Relaxed point defects in La3Ga5SnO14 (P321)

Each is one defect in a periodic cell, named by the atoms that it adds and removes. Nearby atoms may have rearranged, and its site needn't be the most stable one. Unless it was free, the lattice is the bulk crystal's, which may come from another functional.

Zn in place of one Ga atom (Ga14La9O42Sn3Zn, charge -1), loosely relaxed in r2SCAN:
69
Lattice="8.2815 0 -5.1661 -4.1408 7.172 -5.1661 4.1408 7.172 5.1661" pbc="T T T"
Ga 5.111 8.942 -7.798
Ga 5.145 5.422 -7.746
Ga 2.117 7.182 -7.73
O 6.594 9.477 -6.787
O 4.835 3.874 -6.721
O 0.945 8.236 -6.729
O 2.863 6.131 -6.408
O 5.676 6.56 -6.39
O 3.866 8.787 -6.432
La 2.399 4.085 -5.164
La -0.602 7.205 -5.172
Sn 4.137 7.185 -5.163
La 2.399 10.286 -5.188
La 6.457 11.275 -5.177
Sn 8.272 14.331 -5.163
La 6.577 3.112 -5.098
La 7.69 7.093 -5.095
O 4.148 2.42 -4.234
O 8.308 9.544 -4.234
O -0.031 9.554 -4.235
O 6.988 1.013 -3.924
O 3.823 5.591 -3.88
O -2.615 7.687 -3.88
O 5.665 7.782 -3.922
O 2.843 8.23 -3.925
O 8.012 12.692 -3.924
O 8.87 3.218 -3.714
O 6.631 5.049 -3.712
O 9.341 6.073 -3.711
O 0.724 3.298 -3.595
O -1.651 4.894 -3.593
O 0.921 6.152 -3.599
O 4.829 10.461 -3.565
O 2.501 12.096 -3.564
O 5.084 13.299 -3.562
Ga -0.001 4.782 -2.766
Zn 8.281 4.781 -2.683
Ga 4.139 11.953 -2.714
Ga 5.187 5.442 -2.63
Ga 2.12 7.174 -2.584
Ga 5.159 8.919 -2.565
Ga 4.136 2.413 -2.422
Ga -0.022 9.547 -2.423
Ga 8.302 9.555 -2.423
O 2.506 2.253 -1.559
O 4.901 3.894 -1.617
O 9.2 8.149 -1.618
O 0.93 8.213 -1.561
O 6.659 9.41 -1.566
O 0.675 11.042 -1.566
O 11.157 6.124 -1.265
O 5.678 6.595 -1.263
O -0.239 1.63 -1.226
O 2.843 6.151 -1.224
O 3.878 8.797 -1.242
O 1.538 13.75 -1.238
O -0.004 4.783 -0.957
O 4.141 11.953 -0.906
O 8.281 4.782 -0.803
La 7.705 7.125 -0.014
Sn 4.155 7.168 0.002
La 2.344 10.224 0.001
La 2.293 4.135 0.06
O 3.905 5.543 1.242
O 5.703 7.763 1.244
O 2.929 8.234 1.286
Ga 2.121 7.13 2.538
Ga 5.142 5.414 2.6
Ga 5.151 8.921 2.583

Zn in place of one Ga atom (Ga14La9O42Sn3Zn, charge +1), loosely relaxed in r2SCAN:
69
Lattice="8.2815 0 -5.1661 -4.1408 7.172 -5.1661 4.1408 7.172 5.1661" pbc="T T T"
Ga 2.14 7.179 -7.765
Ga 5.126 8.93 -7.808
Ga 5.11 5.408 -7.704
O 0.993 8.268 -6.786
O 6.609 9.523 -6.807
O 4.795 3.842 -6.725
O 2.903 6.102 -6.464
O 3.87 8.816 -6.475
O 5.66 6.569 -6.38
La 2.519 4.006 -5.262
La -0.637 7.301 -5.305
La 6.562 3.01 -5.154
Sn 4.094 7.22 -5.204
La 2.36 10.278 -5.194
La 6.466 11.257 -5.125
La 7.615 7.055 -5.04
O 4.196 2.427 -4.259
O 8.356 9.446 -4.293
O -0.059 9.613 -4.35
O 2.74 8.256 -4.085
O 8.071 12.639 -3.951
O 7.053 0.99 -3.948
O 3.769 5.622 -3.857
O -2.575 7.75 -3.936
O 5.603 7.731 -3.891
O 8.886 3.276 -3.658
O 6.654 5.006 -3.608
O 9.28 6.101 -3.56
O 2.553 12.18 -3.621
O 5.13 13.282 -3.61
O 0.86 3.547 -3.485
O -1.636 4.892 -3.504
O 4.835 10.464 -3.538
O 0.526 6.668 -3.129
Ga 8.296 4.763 -2.734
Ga 4.16 11.983 -2.709
Ga 0.999 1.854 -2.624
Ga -0.052 4.885 -2.601
Ga 5.151 5.464 -2.61
Zn 2.545 7.17 -2.588
Ga -0.092 9.478 -2.562
Ga 1.041 12.457 -2.556
Ga 5.172 8.919 -2.549
Ga 8.375 9.49 -2.477
Ga 4.141 2.427 -2.449
O 0.45 7.681 -2.044
O 0.909 10.768 -1.713
O 2.53 2.157 -1.566
O 4.787 3.933 -1.598
O 9.313 8.191 -1.551
O 6.726 9.31 -1.611
O 3.852 8.796 -1.256
O -0.2 1.586 -1.248
O 11.194 6.054 -1.245
O 5.657 6.586 -1.23
O 1.568 13.572 -1.194
O 2.749 6.193 -1.025
O 8.294 4.769 -0.927
O 4.214 11.997 -0.885
O -0.043 4.767 -0.818
La 2.364 4.132 -0.012
La 7.696 7.166 0
Sn 0.039 14.282 -0.01
Sn 4.163 7.184 0.058
La 2.461 10.343 0.062
O 5.722 7.943 1.168
O 3.894 5.579 1.339
O 2.966 8.295 1.336
Ga 2.209 7.138 2.593

Zn in place of one Ga atom (Ga14La9O42Sn3Zn, atomic moments summing to 0.9 μB), loosely relaxed in r2SCAN:
69
Lattice="8.2815 0 -5.1661 -4.1408 7.172 -5.1661 4.1408 7.172 5.1661" pbc="T T T"
Sn 4.136 7.179 -10.31
Ga 5.179 5.426 -7.716
Ga 2.126 7.14 -7.713
Ga 5.104 8.97 -7.747
O 5.066 3.788 -6.821
O 0.787 8.074 -6.805
O 6.582 9.67 -6.84
O 2.916 6.078 -6.414
O 5.7 6.627 -6.409
O 3.823 8.775 -6.423
Sn 4.148 7.168 -5.154
La -0.582 7.137 -5.057
La 7.684 7.133 -5.052
La 2.401 10.264 -5.056
La 6.573 3.151 -5.012
La 2.327 4.098 -5.041
La 6.471 11.26 -5.024
O 4.125 2.368 -4.254
O 0.015 9.567 -4.254
O 8.275 9.576 -4.245
O 6.953 0.998 -3.92
O 3.984 5.501 -3.942
O -2.612 7.841 -3.935
O 5.653 7.843 -3.923
O 2.803 8.145 -3.937
O 8.094 12.698 -3.927
O 8.776 3.239 -3.672
O 6.736 5.208 -3.673
O 9.413 5.957 -3.688
O 0.477 3.224 -3.618
O -1.585 5.121 -3.623
O 1.085 5.967 -3.615
O 4.624 10.415 -3.592
O 2.554 12.292 -3.604
O 5.22 13.159 -3.602
Ga -0.008 4.768 -2.711
Ga 4.137 11.96 -2.689
Zn 8.314 4.812 -2.629
Ga 5.238 5.456 -2.583
Ga 2.108 7.14 -2.554
Ga 5.113 8.94 -2.542
Ga 4.158 2.395 -2.43
Ga -0.011 9.574 -2.43
Ga 8.278 9.552 -2.419
O 2.471 2.468 -1.662
O 5.126 3.803 -1.713
O 8.993 7.999 -1.702
O 0.767 8.078 -1.661
O 6.594 9.639 -1.643
O 0.888 10.995 -1.641
O -0.345 1.6 -1.262
O 1.542 13.837 -1.255
O 2.884 6.085 -1.245
O 11.17 6.079 -1.227
O 5.687 6.649 -1.244
O 3.803 8.775 -1.242
O -0.004 4.771 -0.911
O 4.132 11.958 -0.887
O 8.28 4.77 -0.8
Sn 4.122 7.157 0.008
La 2.305 4.09 0.112
La 7.678 7.139 0.135
La 2.38 10.282 0.105
O 5.626 7.824 1.238
O 2.731 8.122 1.207
O 3.931 5.526 1.253
Ga 5.179 5.446 2.611
Ga 2.115 7.112 2.625
Ga 5.128 8.936 2.624

Zn in place of one Ga atom (Ga14La9O42Sn3Zn, charge +3), loosely relaxed in r2SCAN:
69
Lattice="8.2815 0 -5.1661 -4.1408 7.172 -5.1661 4.1408 7.172 5.1661" pbc="T T T"
Ga 2.147 7.166 -7.757
Ga 5.141 8.911 -7.803
Ga 5.122 5.398 -7.729
O 1.003 8.27 -6.785
O 6.643 9.397 -6.773
O 4.772 3.856 -6.733
O 3.859 8.808 -6.484
O 2.857 6.113 -6.398
O 5.647 6.549 -6.388
La -0.618 7.269 -5.302
La 6.535 3.025 -5.174
La 2.488 4.014 -5.25
Sn 4.11 7.224 -5.216
La 2.362 10.326 -5.22
La 6.489 11.248 -5.165
La 7.63 7.077 -5.071
O 4.191 2.477 -4.251
O 8.337 9.476 -4.282
O -0.062 9.595 -4.347
O 2.781 8.296 -4.072
O -2.573 7.766 -3.964
O 7.065 1.001 -3.934
O 5.621 7.699 -3.9
O 8.045 12.663 -3.936
O 3.675 5.764 -3.696
O 8.923 3.287 -3.618
O 6.617 4.981 -3.617
O 9.238 6.139 -3.558
O 4.85 10.455 -3.589
O 2.54 12.171 -3.619
O 5.129 13.279 -3.6
O 0.863 3.542 -3.484
O -1.615 4.937 -3.532
O 0.6 6.661 -3.149
Ga 8.274 4.785 -2.744
Ga 4.16 11.955 -2.737
Ga 1.033 1.865 -2.607
Ga -0.035 4.891 -2.604
Ga 5.168 5.468 -2.569
Zn 2.641 7.214 -2.558
Ga 5.179 8.92 -2.602
Ga -0.072 9.46 -2.561
Ga 8.333 9.503 -2.464
Ga 1.035 12.451 -2.549
Ga 4.155 2.431 -2.441
O 0.614 7.687 -2.059
O 0.869 10.776 -1.683
O 2.547 2.143 -1.553
O 4.766 3.942 -1.572
O 6.681 9.316 -1.592
O 9.311 8.224 -1.543
O 3.76 8.657 -1.399
O -0.221 1.571 -1.287
O 11.193 6.069 -1.269
O 5.67 6.576 -1.189
O 1.571 13.564 -1.188
O 2.76 6.182 -1.012
O 8.27 4.773 -0.933
O 4.21 11.903 -0.911
O -0.03 4.762 -0.819
La 2.367 4.076 0.002
La 7.714 7.162 0.002
Sn 0.036 14.283 -0.021
Sn 4.181 7.172 0.087
La 2.437 10.358 0.066
O 5.713 7.962 1.165
O 3.869 5.573 1.35
O 2.927 8.291 1.288
Ga 2.183 7.161 2.585

Zn in place of one Ga atom (Ga14La9O42Sn3Zn, charge +2, atomic moments summing to 0.9 μB), loosely relaxed in r2SCAN:
69
Lattice="8.2815 0 -5.1661 -4.1408 7.172 -5.1661 4.1408 7.172 5.1661" pbc="T T T"
Ga 2.149 7.162 -7.764
Ga 5.125 8.933 -7.805
Ga 5.143 5.409 -7.724
O 0.985 8.24 -6.793
O 6.62 9.526 -6.812
O 4.804 3.853 -6.739
O 3.877 8.839 -6.454
O 2.89 6.105 -6.428
O 5.665 6.57 -6.392
La -0.614 7.283 -5.266
La 6.563 3.008 -5.161
La 2.512 4.016 -5.246
Sn 4.118 7.228 -5.227
La 2.364 10.328 -5.195
La 6.47 11.271 -5.144
La 7.638 7.055 -5.034
O -0.041 9.595 -4.352
O 8.336 9.478 -4.279
O 4.192 2.457 -4.249
O 2.745 8.259 -4.097
O -2.564 7.773 -3.95
O 8.094 12.639 -3.957
O 7.077 0.988 -3.931
O 5.621 7.721 -3.912
O 3.713 5.732 -3.74
O 8.873 3.28 -3.649
O 6.637 5.009 -3.617
O 9.281 6.112 -3.558
O 4.81 10.447 -3.582
O 2.564 12.21 -3.618
O 5.156 13.254 -3.61
O 0.889 3.545 -3.473
O -1.579 4.966 -3.533
O 0.702 6.664 -3.101
Ga 8.287 4.779 -2.742
Ga 4.169 11.961 -2.716
Ga 1.033 1.857 -2.601
Ga -0.01 4.893 -2.597
Ga 5.172 5.459 -2.581
Zn 2.649 7.201 -2.57
Ga 5.176 8.917 -2.599
Ga -0.081 9.478 -2.563
Ga 8.338 9.503 -2.461
Ga 1.051 12.461 -2.547
Ga 4.154 2.419 -2.439
O 0.426 7.667 -2.036
O 0.934 10.762 -1.713
O 4.795 3.928 -1.586
O 6.673 9.335 -1.6
O 2.548 2.145 -1.545
O 9.292 8.209 -1.543
O 3.723 8.627 -1.433
O -0.215 1.572 -1.279
O 11.211 6.067 -1.265
O 5.654 6.597 -1.212
O 1.592 13.576 -1.189
O 2.736 6.173 -1.024
O 8.266 4.789 -0.934
O 4.228 11.895 -0.893
O -0.032 4.759 -0.817
La 2.362 4.081 0.024
La 7.708 7.15 0.005
Sn 0.05 14.284 -0.017
Sn 4.164 7.152 0.086
La 2.425 10.356 0.082
O 5.703 7.964 1.153
O 3.911 5.538 1.324
O 2.929 8.284 1.282
Ga 2.192 7.167 2.6
